Relaxed surfaces of LaNi2Zn3 (Amm2)

Miller indices refer to the conventional cell with roughly a = 4.2 Å, b = 5.2 Å, c = 9.0 Å. A slab's termination, or an adsorbate's site, needn't be the most stable one. Unless it was free, the lattice is the bulk crystal's, which may come from another functional.

A (011) slab (3 La, 6 Ni and 9 Zn atoms), relaxed in r2SCAN with the first 6 atoms held:
18
Lattice="4.1194 0 0 0 5.1577 0 0 0 27.7579" pbc="T T F"
Zn 2.06 0.174 12.446
La 0 2.766 12.387
Ni 0 0.201 13.938
Zn 2.06 1.511 14.656
Ni 2.06 4.136 14.678
Zn 0 2.99 15.371
La 0 0.043 7.83
Zn 2.06 2.565 8.003
Ni 0 2.614 9.441
Ni 2.06 1.328 10.095
Zn 2.06 3.948 10.091
Zn 0 0.224 10.803
Zn 2.06 2.963 16.942
La 0 0.372 17.019
Ni 0 2.937 18.448
Ni 2.06 1.659 18.996
Zn 2.06 4.27 19.238
Zn 0 0.868 19.953

A (120) slab (10 La, 20 Ni and 30 Zn atoms), relaxed in r2SCAN:
60
Lattice="8.8272 0 0 0 9.8166 0 0 0 26.8389" pbc="T T F"
Ni 4.424 1.463 8.515
Zn 5.409 3.63 8.564
Zn 1.065 8.277 8.696
La 4.388 8.315 8.774
Zn 2.139 0.887 8.945
La 8.79 3.31 8.875
Zn 6.692 0.823 9.036
Zn 6.59 5.844 8.979
Zn 2.317 5.828 9.061
Ni 2.869 3.303 9.201
Ni 7.341 8.15 9.321
Ni 0.018 0.223 10.026
Ni 4.419 5.12 10.162
La 4.491 1.959 11.084
Zn 5.761 6.987 11.112
Zn 1.378 2.002 11.172
Ni 7.567 1.962 11.236
Zn 6.701 4.383 11.189
Zn 2.215 4.479 11.204
La 0.043 6.849 11.169
Ni 3.138 6.932 11.203
Zn 2.28 9.289 11.208
Zn 6.706 9.395 11.275
Ni 0.034 3.763 12.25
Ni 4.471 8.657 12.347
Ni 3.045 0.583 13.383
Zn 5.807 0.589 13.417
Zn 6.705 3.041 13.386
Zn 1.394 5.43 13.422
La 4.491 5.463 13.37
Zn 2.283 7.952 13.379
La 0.077 0.556 13.469
Zn 2.291 2.978 13.453
Ni 7.458 5.436 13.456
Zn 6.697 7.884 13.46
Ni 0.057 7.178 14.492
Ni 4.448 2.256 14.589
Zn 6.628 1.54 15.635
Zn 2.287 1.636 15.65
Ni 3.154 4.057 15.603
Zn 2.292 6.44 15.564
Zn 6.694 6.546 15.631
Ni 7.551 8.903 15.636
Zn 5.791 4.017 15.667
Zn 1.347 8.848 15.727
La 4.457 8.986 15.67
La 0.078 4.06 15.755
Ni 0.005 0.899 16.677
Ni 4.432 5.796 16.813
Ni 2.928 7.686 17.518
Ni 7.282 2.716 17.638
Zn 6.731 0.19 17.778
Zn 2.278 5.196 17.803
Zn 2.176 0.175 17.86
Zn 6.552 5.132 17.894
La 4.377 2.709 17.964
La 8.802 7.52 18.065
Zn 5.479 7.559 18.143
Zn 0.996 2.389 18.275
Ni 0.011 4.556 18.324

A (010) slab (5 La, 10 Ni and 15 Zn atoms), relaxed in r2SCAN:
30
Lattice="4.1194 0 0 0 8.8272 0 0 0 28.8973" pbc="T T F"
Zn 2.06 6.453 8.024
Zn 0 3.351 8.901
La 0 0.003 9.075
Ni 0 5.881 9.316
Ni 2.06 4.439 9.43
Zn 2.06 2.18 10.416
Zn 2.06 6.644 10.523
Ni 2.06 0.019 11.594
Ni 0 1.353 11.808
La 0 4.356 11.765
Zn 0 7.481 11.762
Zn 2.06 2.105 13.059
Zn 2.06 6.56 13.182
Zn 0 3.015 14.449
Ni 2.06 4.349 14.449
Ni 0 5.778 14.449
La 0 8.788 14.449
Zn 2.06 6.56 15.716
Zn 2.06 2.105 15.838
Ni 0 1.353 17.089
La 0 4.356 17.132
Zn 0 7.481 17.135
Ni 2.06 0.019 17.303
Zn 2.06 6.644 18.374
Zn 2.06 2.18 18.481
Ni 2.06 4.439 19.467
Ni 0 5.881 19.582
La 0 0.003 19.822
Zn 0 3.351 19.996
Zn 2.06 6.453 20.873

A (011) slab (2 La, 4 Ni and 6 Zn atoms), relaxed in RPBE with the first 5 atoms held:
12
Lattice="4.2309 0 0 0 5.2491 0 0 0 23.3444" pbc="T T F"
Zn 2.115 3.988 10.136
Ni 2.115 1.411 10.161
Zn 0 0.263 10.86
Zn 2.115 0.207 12.546
La 0 2.846 12.484
La 0 0.029 7.852
Zn 2.115 2.585 7.931
Ni 0 2.687 9.433
Ni 0 0.156 14.004
Ni 2.115 4.098 14.595
Zn 2.115 1.536 14.829
Zn 0 3.306 15.552

A (011) slab (2 La, 4 Ni and 6 Zn atoms), relaxed in RPBE with the first 6 atoms held:
12
Lattice="4.2309 0 0 0 5.2491 0 0 0 23.3444" pbc="T T F"
La 0 0.029 6.602
Zn 2.115 2.585 6.681
Ni 0 2.687 8.183
Ni 2.115 1.411 8.911
Zn 2.115 3.988 8.886
Zn 0 0.263 9.61
Zn 2.115 0.226 11.224
La 0 2.849 11.311
Ni 0 0.189 12.712
Ni 2.115 4.134 13.319
Zn 2.115 1.555 13.566
Zn 0 3.418 14.347

A (011) slab (2 La, 4 Ni and 6 Zn atoms), relaxed in RPBE with the first 6 atoms held:
12
Lattice="4.2309 0 0 0 5.2491 0 0 0 23.3444" pbc="T T F"
Zn 0 3.306 6.542
Zn 2.115 1.536 7.266
Ni 2.115 4.098 7.5
Ni 0 0.156 8.091
Zn 2.115 0.207 9.548
La 0 2.846 9.61
Zn 0 0.257 11.233
Ni 2.115 1.376 11.934
Zn 2.115 4.024 11.996
Ni 0 2.683 12.648
La 0 0.022 14.246
Zn 2.115 2.568 14.155

A (011) slab with N added as an adsorbate (4 La, 1 N, 8 Ni and 12 Zn atoms), relaxed in RPBE with the first 12 atoms held:
25
Lattice="4.2309 5.2491 0 -4.2309 5.2491 0 0 0 23.3444" pbc="T T F"
Zn 0 3.306 6.542
Zn 0 8.555 6.542
Zn -2.115 6.785 7.266
Zn 2.115 6.785 7.266
Ni -2.115 4.098 7.5
Ni 2.115 4.098 7.5
Ni 0 0.156 8.091
Ni 0 5.405 8.091
Zn -2.115 5.456 9.548
Zn 2.115 5.456 9.548
La 0 2.846 9.61
La 0 8.095 9.61
Zn -0.004 0.279 11.387
Zn 0.003 5.528 11.388
Ni -2.116 6.777 11.723
Ni 2.115 6.743 11.752
Zn -2.115 4.075 11.942
Zn 2.115 4.065 12.05
Ni -0.02 2.757 12.621
Ni 0.019 8.007 12.62
Zn 2.115 7.766 14.046
Zn -2.116 7.777 14.111
La -4.108 5.353 14.521
La -0.125 5.353 14.521
N -2.116 5.992 15.094

A (011) slab with N added as an adsorbate (4 La, 1 N, 8 Ni and 12 Zn atoms), relaxed in RPBE with the first 12 atoms held:
25
Lattice="4.2309 5.2491 0 -4.2309 5.2491 0 0 0 23.3444" pbc="T T F"
Zn 0 3.306 6.542
Zn 0 8.555 6.542
Zn -2.115 6.785 7.266
Zn 2.115 6.785 7.266
Ni -2.115 4.098 7.5
Ni 2.115 4.098 7.5
Ni 0 0.156 8.091
Ni 0 5.405 8.091
Zn -2.115 5.456 9.548
Zn 2.115 5.456 9.548
La 0 2.846 9.61
La 0 8.095 9.61
Zn 0.01 0.263 11.359
Zn -0.008 5.513 11.357
Ni 2.116 6.686 11.806
Zn 2.116 4.021 11.889
Zn -2.114 4.06 11.938
Ni -2.115 6.709 11.918
Ni -0.029 2.694 12.572
Ni 0.03 7.946 12.568
Zn 2.118 2.642 14.116
Zn 2.116 7.855 14.05
La 4.1 5.149 14.479
La 0.135 5.15 14.476
N 2.118 4.444 15.06
